Relaxed structures: Pmn21 Cu2ZnSiS4(010) on R-3m CdCN2(11-20)

2 cells of Cu2ZnSiS4(010) on 3 of CdCN2(11-20), with [001] along [1-100]; the film is strained by +0.3% and +0.1% in the plane and −0.1% along its normal. The learned potential PET-MAD placed the film on the substrate, for up to three pairs of terminations. DFT then relaxed up to 6 Å on each side of the interface, with the rest of the substrate held and the rest of the film rigid, and the same atoms of each slab alone.

The interface (33 C, 33 Cd, 24 Cu, 66 N, 48 S, 12 Si and 12 Zn atoms), relaxed in r2SCAN+rVV10:
228
Lattice="-2.3672 5.6427 0 -13.4506 -5.6427 0 0 0 50.4" pbc="T T F"
N -13.009 -3.518 6.673
C -11.993 -2.825 6.662
N -10.979 -2.129 6.672
N -5.707 -2.129 6.672
N -10.103 2.125 6.673
N -4.831 2.125 6.673
C -9.088 2.818 6.662
C -3.815 2.818 6.662
N -2.801 3.514 6.672
Cd -15.811 -0.002 6.873
Cd -10.538 -0.002 6.873
Cd -5.266 -0.002 6.873
Cd -14.631 -2.82 8.292
Cd -9.358 -2.82 8.292
Cd -6.453 2.823 8.292
N -14.257 -0.567 8.494
N -8.985 -0.567 8.494
N -3.712 -0.567 8.494
C -13.174 0.001 8.476
C -7.901 0.001 8.476
C -2.629 0.001 8.476
N -12.092 0.571 8.487
N -6.819 0.571 8.487
N -1.547 0.571 8.487
Cd -13.448 -5.642 10.22
N -13.124 -3.313 10.164
C -11.998 -2.821 10.169
C -6.726 -2.821 10.169
N -10.873 -2.328 10.164
N -5.6 -2.328 10.164
Cd -10.543 0.001 10.22
Cd -5.27 0.001 10.22
N -10.219 2.33 10.164
N -4.946 2.33 10.164
C -3.82 2.821 10.169
N -2.695 3.315 10.164
Cd -9.362 -2.821 11.935
N -14.316 -0.476 11.935
N -9.043 -0.476 11.935
N -3.77 -0.476 11.935
C -13.181 0 11.935
C -7.909 0 11.935
C -2.636 0 11.935
N -12.047 0.476 11.935
N -6.775 0.476 11.935
N -1.502 0.476 11.935
Cd -6.456 2.821 11.935
Cd -1.184 2.821 11.935
N -13.132 -3.297 13.701
N -7.859 -3.297 13.701
C -11.998 -2.821 13.701
C -6.725 -2.821 13.701
N -10.864 -2.345 13.701
N -5.591 -2.345 13.701
Cd -10.545 0 13.701
Cd -5.273 0 13.701
Cd 0 0 13.701
N -4.954 2.346 13.701
C -3.82 2.821 13.701
N -2.686 3.297 13.701
Cd -9.362 -2.821 15.468
N -14.316 -0.476 15.468
N -9.043 -0.476 15.468
N -3.77 -0.476 15.468
C -13.181 0 15.468
C -7.909 0 15.468
C -2.636 0 15.468
N -12.047 0.476 15.468
N -6.775 0.476 15.468
N -1.502 0.476 15.468
Cd -6.456 2.821 15.468
Cd -1.184 2.821 15.468
N -13.132 -3.297 17.234
N -7.859 -3.297 17.234
C -11.998 -2.821 17.234
C -6.725 -2.821 17.234
N -10.864 -2.346 17.234
N -5.591 -2.346 17.234
Cd -10.545 0 17.234
Cd -5.273 0 17.234
Cd 0 0 17.234
N -4.954 2.346 17.234
C -3.82 2.821 17.234
N -2.686 3.297 17.234
Cd -9.362 -2.821 19.001
N -14.316 -0.476 19.001
N -9.043 -0.476 19.001
N -3.77 -0.476 19.001
C -13.181 0 19.001
C -7.909 0 19.001
C -2.636 0 19.001
N -12.047 0.476 19.001
N -6.775 0.476 19.001
N -1.502 0.476 19.001
Cd -6.456 2.821 19.001
Cd -1.184 2.821 19.001
N -13.178 -3.31 20.724
C -12.05 -2.832 20.681
N -10.923 -2.345 20.65
Cd -10.562 -0.023 20.719
N -7.965 3.293 20.708
Cd -5.258 -0.011 20.759
Cd -0.015 0.026 20.789
N -10.213 2.308 20.79
N -4.954 2.351 20.813
C -9.084 2.809 20.752
C -3.828 2.844 20.825
N -2.7 3.335 20.834
N -8.946 -0.543 22.334
Cd -9.376 -2.857 22.36
C -7.844 -0.037 22.451
N -12.045 0.475 22.548
N -14.321 -0.451 22.59
N -3.807 -0.509 22.587
C -13.186 0.011 22.572
C -2.692 0.006 22.585
N -6.727 0.469 22.57
N -1.577 0.516 22.57
Cd -6.417 2.775 22.619
Cd -1.258 2.872 22.621
N -12.983 -3.376 23.933
C -11.907 -2.82 23.917
N -5.875 -2.424 23.887
N -10.799 -2.279 23.938
Cd -10.489 -0.188 24.137
Cd -5.406 -0.253 24.241
Cd -0.073 0.109 24.301
C -8.833 2.299 24.424
N -4.946 2.388 24.489
C -3.856 2.948 24.474
N -2.735 3.491 24.503
N -9.405 1.379 25.005
Cu -5.473 2.006 26.483
Cu -2.041 3.228 26.465
S -7.866 -1.494 26.598
S -1.064 1.173 26.589
S -11.316 -3.127 26.744
S -4.663 -0.151 26.669
Cu -8.731 0.568 26.731
Cu -12.089 -1.12 27.244
S -14.264 -0.813 27.524
S -7.43 2.202 27.589
Si -12.656 -4.43 27.711
Si -6.024 -1.52 27.654
Zn -9.255 -2.935 27.815
Zn -2.541 -0.201 27.776
S -4.011 3.301 27.771
S -10.733 0.528 27.865
S -12.995 -3.815 29.725
Zn -13.859 -1.637 29.693
S -6.24 -0.887 29.686
Zn -7.144 1.267 29.689
Si -3.781 2.645 29.791
Si -10.494 -0.164 29.872
S -2.966 0.657 29.873
S -9.678 -2.142 29.956
Cu -11.002 -3.775 30.84
Cu -7.586 -2.324 30.833
Cu -4.271 -0.949 30.841
S -12.399 -0.182 30.876
Cu -0.924 0.421 30.859
S -9.18 1.194 30.891
S -5.642 2.661 30.872
S -2.455 3.965 30.862
S -11.383 -3.06 32.989
S -7.845 -1.582 32.986
Cu -12.14 -0.912 33.04
S -4.658 -0.238 32.989
Cu -8.818 0.473 33.036
S -1.119 1.239 32.986
Cu -5.415 1.909 33.04
Cu -2.093 3.294 33.036
Si -12.695 -4.402 34.036
Si -5.97 -1.581 34.036
S -14.227 -0.732 33.968
S -7.501 2.089 33.968
Zn -9.334 -2.976 34.156
Zn -2.609 -0.154 34.156
S -10.783 0.508 34.202
S -4.058 3.329 34.202
S -12.964 -3.724 36.045
S -6.239 -0.903 36.045
Zn -13.879 -1.565 36.098
Zn -7.153 1.257 36.098
Si -10.517 -0.168 36.212
Si -3.792 2.654 36.212
S -9.681 -2.14 36.283
S -2.955 0.681 36.283
Cu -11 -3.755 37.214
Cu -7.592 -2.325 37.207
Cu -4.275 -0.934 37.214
Cu -0.867 0.496 37.207
S -12.392 -0.166 37.263
S -9.204 1.171 37.261
S -5.666 2.656 37.263
S -2.478 3.992 37.261
S -11.372 -3.049 39.358
S -7.86 -1.576 39.355
Cu -12.148 -0.916 39.422
S -4.647 -0.227 39.358
Cu -8.84 0.471 39.422
S -1.135 1.245 39.355
Cu -5.422 1.906 39.422
Cu -2.115 3.293 39.422
S -14.234 -0.732 40.329
S -7.508 2.089 40.329
Si -12.696 -4.401 40.375
Si -5.97 -1.579 40.375
Zn -9.332 -2.992 40.554
Zn -2.606 -0.17 40.554
S -10.791 0.49 40.591
S -4.066 3.312 40.591
S -12.987 -3.699 42.374
S -6.262 -0.878 42.374
Zn -13.912 -1.503 42.508
Zn -7.187 1.319 42.508
Si -10.53 -0.137 42.641
Si -3.805 2.685 42.641
S -9.691 -2.129 42.709
S -2.965 0.692 42.709
Cu -10.888 -3.972 43.033
Cu -7.537 -2.566 43.037
Cu -4.162 -1.15 43.033
Cu -0.812 0.255 43.037
S -12.371 -0.21 43.72
S -9.187 1.125 43.72
S -5.646 2.611 43.72
S -2.462 3.947 43.72

The strained slab of Pmn21 Cu2ZnSiS4(010) alone (24 Cu, 48 S, 12 Si and 12 Zn atoms), relaxed in r2SCAN+rVV10:
96
Lattice="-2.3672 5.6427 0 -13.4506 -5.6427 0 0 0 30.24" pbc="T T F"
S -11.358 -3.117 6.529
S -7.831 -1.637 6.529
S -4.633 -0.295 6.529
S -1.106 1.184 6.529
Cu -12.096 -1.155 7.18
Cu -8.714 0.263 7.18
Cu -5.371 1.666 7.18
Cu -1.989 3.085 7.179
S -14.239 -0.734 7.54
S -7.514 2.087 7.54
Si -12.711 -4.375 7.603
Si -5.986 -1.554 7.603
Zn -9.36 -2.936 7.738
Zn -2.635 -0.115 7.738
S -10.809 0.515 7.859
S -4.083 3.337 7.859
S -12.968 -3.764 9.651
Zn -13.871 -1.605 9.691
S -6.242 -0.943 9.651
Zn -7.146 1.216 9.691
S -9.69 -2.156 9.908
Si -10.517 -0.179 9.869
S -2.964 0.665 9.908
Si -3.791 2.642 9.869
Cu -11.013 -3.773 10.829
Cu -7.606 -2.346 10.823
Cu -4.288 -0.952 10.829
Cu -0.881 0.475 10.823
S -12.409 -0.177 10.887
S -9.19 1.171 10.885
S -5.684 2.644 10.887
S -2.465 3.993 10.885
S -11.392 -3.073 12.985
S -7.854 -1.595 12.982
Cu -12.149 -0.925 13.036
S -4.667 -0.251 12.985
Cu -8.827 0.46 13.032
S -1.128 1.226 12.982
Cu -5.424 1.896 13.036
Cu -2.102 3.281 13.032
Si -12.704 -4.415 14.032
Si -5.978 -1.594 14.032
S -14.236 -0.745 13.964
S -7.51 2.076 13.964
Zn -9.343 -2.989 14.151
Zn -2.618 -0.167 14.151
S -10.792 0.495 14.198
S -4.067 3.316 14.198
S -12.973 -3.737 16.041
S -6.248 -0.916 16.041
Zn -13.887 -1.578 16.094
Zn -7.162 1.244 16.094
Si -10.526 -0.18 16.207
Si -3.801 2.641 16.207
S -9.69 -2.153 16.278
S -2.964 0.668 16.278
Cu -11.009 -3.768 17.21
Cu -7.601 -2.338 17.203
Cu -4.284 -0.947 17.21
Cu -0.875 0.483 17.203
S -12.4 -0.179 17.259
S -9.213 1.158 17.257
S -5.675 2.643 17.259
S -2.487 3.979 17.257
S -11.381 -3.062 19.354
S -7.869 -1.589 19.351
Cu -12.157 -0.929 19.418
S -4.655 -0.24 19.354
Cu -8.849 0.458 19.418
S -1.144 1.232 19.351
Cu -5.431 1.893 19.418
Cu -2.124 3.28 19.418
S -14.243 -0.745 20.325
S -7.517 2.076 20.325
Si -12.704 -4.413 20.37
Si -5.979 -1.592 20.37
Zn -9.341 -3.005 20.55
Zn -2.615 -0.183 20.55
S -10.8 0.477 20.587
S -4.075 3.299 20.587
S -12.996 -3.712 22.37
S -6.271 -0.891 22.37
Zn -13.921 -1.516 22.504
Zn -7.196 1.306 22.504
Si -10.539 -0.15 22.637
Si -3.814 2.672 22.637
S -9.699 -2.142 22.705
S -2.974 0.679 22.705
Cu -10.896 -3.985 23.029
Cu -7.546 -2.579 23.033
Cu -4.171 -1.163 23.029
Cu -0.821 0.242 23.033
S -12.38 -0.223 23.716
S -9.196 1.113 23.716
S -5.655 2.598 23.716
S -2.471 3.934 23.716
